Relaxed crystal structures

Li2MnH4 (Pbam), relaxed in r2SCAN:
{"group": "Pbam", "cell": {"a": 4.887, "b": 8.648, "c": 2.842}, "sites": [["Mn", "2a", 0, 0, 0], ["Li", "4h", 0.0656, 0.3207, 0.5], ["H", "4h", 0.2402, 0.0475, 0.5], ["H", "4g", 0.3448, 0.3058, 0]]}

Li2MnH4 (I4/mmm), relaxed in r2SCAN:
{"group": "I4/mmm", "cell": {"a": 3.894, "c": 8.43}, "sites": [["Mn", "2a", 0, 0, 0], ["Li", "4d", 0, 0.5, 0.25], ["H", "4c", 0, 0.5, 0], ["H", "4e", 0, 0, 0.2176]]}

Li2CrH4 (Pbam), relaxed in r2SCAN:
{"group": "Pbam", "cell": {"a": 4.824, "b": 8.209, "c": 2.833}, "sites": [["Li", "4g", 0.0657, 0.3168, 0], ["Cr", "2b", 0, 0, 0.5], ["H", "4g", 0.2205, 0.0502, 0], ["H", "4h", 0.1513, 0.8071, 0.5]]}

Li2VH4 (Pbam), relaxed in r2SCAN:
{"group": "Pbam", "cell": {"a": 4.875, "b": 8.531, "c": 2.78}, "sites": [["V", "2a", 0, 0, 0], ["Li", "4h", 0.0594, 0.3102, 0.5], ["H", "4h", 0.2311, 0.0567, 0.5], ["H", "4g", 0.3378, 0.3078, 0]]}
